Relaxed structures from a DFT study of these cases:
- (1-ethyl-1,4-cyclohexadiene)(ethylbenzene)ruthenium adsorbed on a full inhibitor layer of butylphosphonic acid (bound by BuPO3H2 + OH* → PC4H10O3* + H2O; 3.4 per nm²) on amorphous SiO2 with 4.1 OH per nm²
- the reaction Ru(PhEt)(Et-chd) → Ru(PhEt)* + Et-chd (Ru(PhEt)(Et-chd) = (1-ethyl-1,4-cyclohexadiene)(ethylbenzene)ruthenium) at a full inhibitor layer of butylphosphonic acid (bound by BuPO3H2 + OH* → PC4H10O3* + H2O; 3.4 per nm²) on amorphous SiO2 with 4.1 OH per nm²
- the reaction O-H* + Ru(PhEt)(Et-chd) → O-Ru(PhEt)(Et-chd·H)* (Ru(PhEt)(Et-chd) = (1-ethyl-1,4-cyclohexadiene)(ethylbenzene)ruthenium) at a full inhibitor layer of butylphosphonic acid (bound by BuPO3H2 + OH* → PC4H10O3* + H2O; 3.4 per nm²) on amorphous SiO2 with 4.1 OH per nm²
- the reaction [C4H10O3P]* + Ru(PhEt)(Et-chd) → [C4H10O3P]Ru(PhEt)* + Et-chd (Ru(PhEt)(Et-chd) = (1-ethyl-1,4-cyclohexadiene)(ethylbenzene)ruthenium) at a full inhibitor layer of butylphosphonic acid (bound by BuPO3H2 + OH* → PC4H10O3* + H2O; 3.4 per nm²) on amorphous SiO2 with 4.1 OH per nm²
- (1-ethyl-1,4-cyclohexadiene)(ethylbenzene)ruthenium adsorbed on a full inhibitor layer of butylphosphonic acid (bound by BuPO3H2 + OH* → PC4H10O3* + H2O; 3.4 per nm²), less one molecule per cell, on amorphous SiO2 with 4.1 OH per nm²
- the reaction O-H* + Ru(PhEt)(Et-chd) → O-Ru(PhEt)(Et-chd·H)* (Ru(PhEt)(Et-chd) = (1-ethyl-1,4-cyclohexadiene)(ethylbenzene)ruthenium) at a full inhibitor layer of butylphosphonic acid (bound by BuPO3H2 + OH* → PC4H10O3* + H2O; 3.4 per nm²), less one molecule per cell, on amorphous SiO2 with 4.1 OH per nm²
- the reaction [C4H10O3P]* + Ru(PhEt)(Et-chd) → [C4H10O3P]Ru(PhEt)* + Et-chd (Ru(PhEt)(Et-chd) = (1-ethyl-1,4-cyclohexadiene)(ethylbenzene)ruthenium) at a full inhibitor layer of butylphosphonic acid (bound by BuPO3H2 + OH* → PC4H10O3* + H2O; 3.4 per nm²), less one molecule per cell, on amorphous SiO2 with 4.1 OH per nm²
- the reaction Ru(PhEt)(Et-chd) → Ru(PhEt)* + Et-chd (Ru(PhEt)(Et-chd) = (1-ethyl-1,4-cyclohexadiene)(ethylbenzene)ruthenium) at a full inhibitor layer of butylphosphonic acid (bound by BuPO3H2 + OH* → PC4H10O3* + H2O; 3.4 per nm²), less one molecule per cell, on amorphous SiO2 with 4.1 OH per nm²

They can include metastable forms and reference structures, such as a clean host or a free molecule. Learned potentials proposed many of the starting structures, and made any amorphous part.

A slab (C24H58O68P4RuSi29), relaxed in r2SCAN+rVV10 with the first 34 atoms held:
184
Lattice="12.0481 0 0 -0.1842 12.0409 0 0 0 32.5" pbc="T T F"
H 6.495 8.504 6
H 1.397 2.37 6.221
H 5.891 4.253 6.189
H 11.44 11.547 6.236
O 0.269 11.591 6.618
O 0.771 2.226 6.933
O 8.161 3.645 7.092
H 10.633 4.226 7.212
Si 6.606 3.958 7.436
Si 6.571 8.685 7.449
Si 0.771 0.764 7.654
O 7.192 10.182 7.744
H 2.94 4.14 7.884
Si 9.444 3.98 8.027
O 5.941 2.668 8.148
O 7.549 7.546 8.092
O 5.076 8.57 8.086
O 2.237 0.405 8.21
O 6.488 5.182 8.481
O 9.145 0.083 8.704
O 11.695 0.874 8.784
O 9.067 5.368 8.81
O 3.884 10.753 8.875
O 9.703 2.679 8.951
Si 7.654 6.183 8.968
Si 7.948 10.878 9.001
Si 3.326 0.06 9.347
Si 10.2 1.178 9.301
Si 4.285 9.267 9.312
O 8.806 9.659 9.647
O 2.968 8.441 9.835
O 6.863 11.426 10.101
O 5.329 9.28 10.562
O 2.308 11.819 10.685
Si 3 4.311 9.333
O 2.989 5.904 9.502
O 4.466 1.169 9.66
Si 5.352 2.525 9.66
O 4.369 3.756 9.98
O 1.789 3.621 10.155
O 7.306 6.471 10.517
Si 2.832 7.038 10.609
O 6.525 2.666 10.777
O 10.324 1.091 10.902
Si 9.216 9.484 11.207
O 1.398 6.833 11.344
O 10.715 9.992 11.433
O 11.715 3.292 11.518
O 4.123 7.047 11.621
O 9.037 3.18 11.738
Si 1.279 3.337 11.669
O 9.009 7.977 11.74
Si 7.111 11.476 11.718
Si 10.447 2.374 11.899
Si 4.969 8.428 11.926
Si 7.592 2.472 11.978
Si 7.679 7.082 11.959
Si 1.998 0.322 12.121
O 7.875 0.887 12.062
O 8.235 10.398 12.087
O 1.961 1.952 12.199
O 0.305 11.862 12.299
O 6.393 7.934 12.533
O 1.647 4.598 12.657
Si 11.44 10.621 12.73
Si 1.129 6.137 12.796
O 5.911 11.178 12.764
O 3.959 9.271 12.862
O 8.002 5.918 13.017
O 0.322 9.398 13.239
O 2.717 11.642 13.26
O 10.758 1.832 13.375
O 11.659 6.163 13.404
O 7.113 2.871 13.473
H 5.065 5.828 13.455
O 1.892 7.18 13.804
O 10.38 11.231 13.809
Si 3.352 10.317 13.949
O 5.155 5.219 14.201
Si 1.121 8.531 14.342
Si 10.3 0.689 14.41
Si 5.955 11.317 14.421
Si 8.456 5.737 14.559
O 6.173 0.845 14.743
O 8.764 1.032 14.745
Si 7.388 1.898 14.753
O 9.086 4.277 14.757
Si 11.194 6.627 14.911
O 9.598 6.853 14.939
H 5.32 8.065 14.909
O 2.27 9.524 14.886
O 4.531 10.755 14.936
O 7.124 10.469 15.131
H 3.809 7.269 15.341
O -0.037 7.977 15.344
O 7.167 6.078 15.51
H 9.474 4.003 15.628
P 5.596 5.841 15.594
H 7.942 10.932 15.606
O 11.235 0.792 15.712
C 4.834 7.457 15.678
O 11.637 5.491 15.981
O 7.293 2.692 16.168
H 1.341 11.314 16.266
O 1.157 2.158 16.545
O 5.242 4.919 16.688
H 9.998 9.308 16.75
P 0.2 1.068 16.878
H 4.185 9.095 16.855
O 10.312 3.622 17.024
H 7.937 7.918 17.045
C 4.838 8.229 17.004
H 5.045 3.422 17.156
H 5.833 8.642 17.18
H -0.064 10.788 17.18
C 0.756 11.514 17.17
H 0.951 3.4 17.341
P 11.297 4.72 17.322
H 2.868 6.185 17.273
H 3.47 11.906 17.399
P 6.668 2.095 17.514
O 5.159 2.48 17.486
Ru 7.679 10.743 17.505
C 9.324 9.485 17.581
O 6.834 0.625 17.652
C 8.155 8.675 17.793
H 10.794 2.192 17.894
O 0.609 4.229 17.864
H 2.235 7.729 17.868
O 11.337 1.392 18.12
H 9.712 6.288 18.081
C 2.943 6.92 18.077
C 4.356 7.459 18.227
H 11.724 7.703 18.188
C 3.143 0.088 18.343
H 2.951 1.163 18.326
H 7.504 4.112 18.355
H 5.035 6.632 18.447
H 10.278 11.303 18.399
C 1.646 11.36 18.406
C 10.632 5.871 18.509
H 1.865 10.291 18.513
C 9.488 10.571 18.487
H 8.525 2.755 18.802
C 7.486 3.091 18.752
H 2.618 6.417 18.988
C 11.568 6.975 18.992
H 4.403 8.14 19.083
C 7.581 8.533 19.124
H 0.495 6.546 19.224
H 1.085 11.644 19.303
H 10.318 5.239 19.35
H 7.019 7.646 19.4
H 4.985 0.298 19.465
H 4.133 10.713 19.492
C 8.46 10.745 19.483
C 3.869 11.775 19.51
H 8.985 0.788 19.75
H -0.093 9.602 19.896
H 10.018 8.062 20.019
C 7.729 9.579 19.972
C 6.819 3.059 20.125
H 5.829 3.521 20.057
C 11.022 7.684 20.226
H 6.657 2.024 20.441
C 8.517 11.967 20.359
H 3.383 11.982 20.468
H 7.698 0.126 20.749
C -0.128 8.829 20.667
H 7.836 4.812 20.843
H 0.896 8.488 20.846
H 10.921 6.951 21.036
H 7.297 9.582 20.968
H 10.52 11.687 21.136
H 8.644 3.302 21.228
C 7.659 3.781 21.172
C 9.504 11.815 21.516
H 11.554 9.294 21.583
H 9.264 10.941 22.126
H 9.678 0.652 22.166
C 7.006 3.779 22.546
H 6.034 4.276 22.517
H 6.844 2.758 22.898
H 7.622 4.294 23.284

A slab (C16H48O68P4Si29), relaxed in r2SCAN+rVV10 with the first 34 atoms held:
165
Lattice="12.0481 0 0 -0.1842 12.0409 0 0 0 30" pbc="T T F"
H 6.495 8.504 6
H 1.397 2.37 6.221
H 5.891 4.253 6.189
H 11.44 11.547 6.236
O 0.269 11.591 6.618
O 0.771 2.226 6.933
O 8.161 3.645 7.092
H 10.633 4.226 7.212
Si 6.606 3.958 7.436
Si 6.571 8.685 7.449
Si 0.771 0.764 7.654
O 7.192 10.182 7.744
H 2.94 4.14 7.884
Si 9.444 3.98 8.027
O 5.941 2.668 8.148
O 7.549 7.546 8.092
O 5.076 8.57 8.086
O 2.237 0.405 8.21
O 6.488 5.182 8.481
O 9.145 0.083 8.704
O 11.695 0.874 8.784
O 9.067 5.368 8.81
O 3.884 10.753 8.875
O 9.703 2.679 8.951
Si 7.654 6.183 8.968
Si 7.948 10.878 9.001
Si 3.326 0.06 9.346
Si 10.2 1.178 9.301
Si 4.285 9.267 9.312
O 8.806 9.659 9.647
O 2.968 8.441 9.835
O 6.863 11.426 10.101
O 5.329 9.28 10.562
O 2.308 11.819 10.685
Si 3.006 4.296 9.337
O 2.998 5.891 9.494
O 4.472 1.163 9.66
Si 5.365 2.514 9.668
O 4.378 3.743 9.988
O 1.792 3.604 10.164
O 7.321 6.461 10.52
Si 2.857 7.033 10.595
O 6.534 2.619 10.803
O 10.348 1.096 10.902
Si 9.203 9.469 11.206
O 1.418 6.836 11.326
O 10.695 10.009 11.41
O 11.73 3.272 11.586
O 4.143 7.04 11.599
Si 1.298 3.324 11.685
O 9.032 7.961 11.745
Si 7.103 11.483 11.706
O 9.044 3.16 11.792
Si 10.456 2.348 11.939
Si 4.987 8.407 11.929
Si 7.604 2.427 12.011
Si 7.681 7.078 11.96
Si 2.018 0.312 12.132
O 7.96 0.852 12.051
O 8.181 10.35 12.101
O 1.987 1.943 12.218
O 0.317 11.862 12.323
O 6.445 7.997 12.496
O 1.686 4.6 12.648
Si 11.452 10.605 12.701
O 5.864 11.304 12.727
Si 1.154 6.134 12.767
O 3.981 9.26 12.866
O 7.982 5.922 13.035
O 0.359 9.379 13.159
O 11.674 6.176 13.341
O 2.753 11.634 13.257
O 10.752 1.766 13.41
O 7.088 2.755 13.51
O 1.916 7.161 13.802
O 10.348 11.164 13.774
Si 3.376 10.304 13.952
Si 1.142 8.534 14.293
H 7.882 10.154 14.251
Si 10.284 0.612 14.427
Si 5.963 11.284 14.386
Si 8.503 5.697 14.544
H 4.176 6.197 14.496
O 5.069 6.557 14.573
O 9.201 4.26 14.653
O 8.773 0.979 14.824
Si 7.398 1.856 14.85
O 6.233 0.747 14.931
Si 11.232 6.641 14.852
O 9.637 6.828 14.917
O 2.264 9.533 14.871
O 7.156 10.305 14.867
O 4.564 10.709 14.944
O -0.045 8.017 15.276
H 9.615 3.956 15.496
O 7.265 5.94 15.577
O 11.227 0.595 15.728
O 0.936 3.453 15.655
O 11.789 5.583 15.947
P 5.759 6.2 15.965
H 1.179 2.546 16.067
O 7.331 2.83 16.135
H 6.302 8.478 16.322
H 3.785 8.28 16.477
P -0.064 4.175 16.605
O 5.09 5.076 16.647
H 10.259 10.054 16.555
O 10.653 3.504 16.774
C 5.81 7.703 16.92
O 1.221 1.289 16.969
P 11.961 0.597 17.119
H 0.607 10.451 17.07
H 8.966 7.966 17.174
H 5.18 3.56 17.369
C 4.414 8.154 17.363
H 4.908 10.243 17.546
C 10.545 10.2 17.603
P 7.001 2.493 17.681
C -0.167 10.945 17.665
H 10.635 2.117 17.777
O 5.445 2.702 17.787
H 6.454 7.499 17.781
H 11.387 8.234 17.836
H 1.62 5.129 17.924
H 3.958 7.363 17.97
O 7.454 1.162 18.095
O 10.959 1.25 18.132
C 4.434 9.463 18.149
H 9.759 10.812 18.057
H 8.801 3.96 18.198
C 0.759 4.491 18.154
H 7.243 4.787 18.198
C 9.26 8.123 18.214
C 10.599 8.842 18.295
H 3.4 9.787 18.302
H 1.165 3.532 18.493
C 7.762 3.881 18.53
H 9.286 7.148 18.707
H 8.478 8.718 18.692
H 0.207 10.992 18.694
H 11.355 5.967 18.784
C 11.905 5.122 19.214
H 10.885 8.98 19.344
H 6.194 9.116 19.382
H 11.153 4.39 19.526
C 5.136 9.357 19.496
C 7.679 3.74 20.05
H 5.082 10.301 20.038
H 1.362 6.368 20.101
H 4.681 8.58 20.117
H 6.655 3.492 20.348
H 8.302 2.897 20.365
H 9.109 5.307 20.403
C 0.643 5.607 20.426
H 7.441 5.83 20.49
H 1.235 4.779 20.828
C 8.118 5.013 20.766
H 11.18 6.998 21.125
C 11.79 6.177 21.512
H 11.108 5.415 21.896
C 8.151 4.855 22.279
H 0.321 6.56 22.353
H 8.858 4.075 22.573
H 7.17 4.569 22.664
H 8.449 5.781 22.774

A slab (C24H58O68P4RuSi29), relaxed in r2SCAN+rVV10 with the first 34 atoms held:
184
Lattice="12.0481 0 0 -0.1842 12.0409 0 0 0 32.5" pbc="T T F"
H 6.495 8.504 6
H 1.397 2.37 6.221
H 5.891 4.253 6.189
H 11.44 11.547 6.236
O 0.269 11.591 6.618
O 0.771 2.226 6.933
O 8.161 3.645 7.092
H 10.633 4.226 7.212
Si 6.606 3.958 7.436
Si 6.571 8.685 7.449
Si 0.771 0.764 7.654
O 7.192 10.182 7.744
H 2.94 4.14 7.884
Si 9.444 3.98 8.027
O 5.941 2.668 8.148
O 7.549 7.546 8.092
O 5.076 8.57 8.086
O 2.237 0.405 8.21
O 6.488 5.182 8.481
O 9.145 0.083 8.704
O 11.695 0.874 8.784
O 9.067 5.368 8.81
O 3.884 10.753 8.875
O 9.703 2.679 8.951
Si 7.654 6.183 8.968
Si 7.948 10.878 9.001
Si 3.326 0.06 9.347
Si 10.2 1.178 9.301
Si 4.285 9.267 9.312
O 8.806 9.659 9.647
O 2.968 8.441 9.835
O 6.863 11.426 10.101
O 5.329 9.28 10.562
O 2.308 11.819 10.685
Si 3.003 4.308 9.336
O 3.001 5.902 9.493
O 4.472 1.165 9.664
Si 5.359 2.522 9.666
O 4.372 3.749 9.983
O 1.791 3.631 10.173
O 7.309 6.464 10.514
Si 2.86 7.037 10.602
O 6.525 2.655 10.8
O 10.319 1.076 10.903
Si 9.217 9.466 11.203
O 1.424 6.842 11.336
O 10.719 9.978 11.409
O 11.72 3.258 11.54
O 4.145 7.047 11.605
Si 1.282 3.333 11.685
O 9.024 7.959 11.738
Si 7.113 11.466 11.71
O 9.048 3.161 11.763
Si 10.451 2.342 11.919
Si 4.985 8.417 11.935
Si 7.598 2.46 12
Si 7.671 7.081 11.953
Si 2.003 0.322 12.123
O 7.876 0.871 12.076
O 8.238 10.387 12.094
O 1.98 1.952 12.209
O 0.299 11.879 12.294
O 6.445 8.007 12.497
O 1.616 4.605 12.672
Si 11.462 10.605 12.693
O 5.901 11.171 12.742
Si 1.115 6.15 12.772
O 3.957 9.264 12.861
O 7.952 5.901 13.014
O 0.397 9.405 13.157
O 11.62 6.259 13.295
O 2.713 11.63 13.265
O 10.75 1.788 13.397
O 7.155 2.845 13.514
O 1.886 7.154 13.83
O 10.376 11.168 13.782
Si 3.347 10.297 13.95
Si 1.125 8.542 14.314
Si 10.316 0.621 14.416
Si 5.916 11.304 14.388
H 3.954 6.609 14.459
Si 8.384 5.817 14.568
O 4.88 6.86 14.599
O 6.179 0.818 14.737
O 8.776 0.947 14.765
Si 7.416 1.848 14.783
Si 11.138 6.717 14.796
O 9.546 6.946 14.838
O 8.992 4.374 14.915
O 2.265 9.518 14.897
H 7.978 10.452 14.861
O 4.52 10.744 14.946
O 7.054 10.412 15.132
O -0.095 8.055 15.267
O 7.106 6.25 15.491
O 11.271 0.611 15.723
H 9.386 4.212 15.802
O 11.608 5.557 15.816
P 5.571 6.122 15.828
O 0.838 2.561 15.947
O 5.08 4.739 15.99
H 1.695 11.891 16.127
O 7.326 2.602 16.216
P 0.248 1.385 16.646
H 8.348 8.17 16.713
H 10.176 9.921 16.694
H 3.367 7.842 16.777
H 5.012 3.43 16.866
H 1.021 3.686 16.955
C 1.494 0.191 17.095
H 5.846 8.127 17.066
O 10.336 4.043 17.334
P 11.472 5.027 17.299
C 5.354 7.164 17.251
O 5.087 2.563 17.369
H 2.307 0.77 17.547
P 6.562 2.08 17.522
C 9.446 9.866 17.499
Ru 7.647 10.818 17.477
O 0.827 4.446 17.62
C 3.879 7.354 17.614
C 8.426 8.835 17.568
O 6.619 0.608 17.709
H -0.039 10.628 17.655
H 10.934 2.576 17.795
H 3.403 6.378 17.76
H 1.663 10.263 17.839
O 11.479 1.745 17.934
H 10.468 7.055 18.048
C 0.915 11.05 17.982
H 5.9 6.689 18.072
H 7.555 4.045 18.319
C 11.256 6.391 18.423
H 0.14 6.966 18.432
C 9.366 10.837 18.553
H 10.015 11.706 18.599
H 4.153 9.19 18.707
C 7.36 3.071 18.783
C 3.7 8.205 18.87
C 8.067 8.311 18.89
H 8.341 2.628 18.979
H 2.628 8.372 19.013
H 7.927 7.245 19.067
C 8.281 10.619 19.498
C 0.841 11.406 19.464
H 0.335 0.2 19.606
H 5.577 3.682 19.822
H 9.905 5.421 19.784
C 10.901 5.872 19.823
H 1.826 11.757 19.792
C 7.99 9.223 19.874
H 11.455 9.878 19.996
H 8.437 0.616 20.139
C 6.551 3.247 20.066
H 11.592 5.072 20.111
H 5.373 7.526 20.084
C 4.283 7.573 20.127
H 1.09 9.387 20.216
H 5.871 11.88 20.152
H 3.899 6.559 20.27
C 0.394 10.224 20.311
H 6.35 2.273 20.519
H 10.32 7.812 20.528
C 7.989 11.672 20.539
H 7.494 5.105 20.59
C 10.929 6.972 20.875
H 7.779 8.958 20.908
H -0.095 7.347 20.976
H 4.023 8.157 21.012
C 6.532 11.664 20.993
C 7.273 4.142 21.067
H 8.243 3.697 21.316
H 0.337 10.487 21.368
H 6.251 10.685 21.389
H 8.639 11.51 21.413
H 6.538 0.358 21.782
H 5.511 4.857 22.105
H 9.373 6.164 22.144
C 10.414 6.487 22.222
C 6.463 4.373 22.334
H 10.997 5.639 22.59
H 6.242 3.428 22.836
H 7 5.008 23.041
H 10.462 7.277 22.973
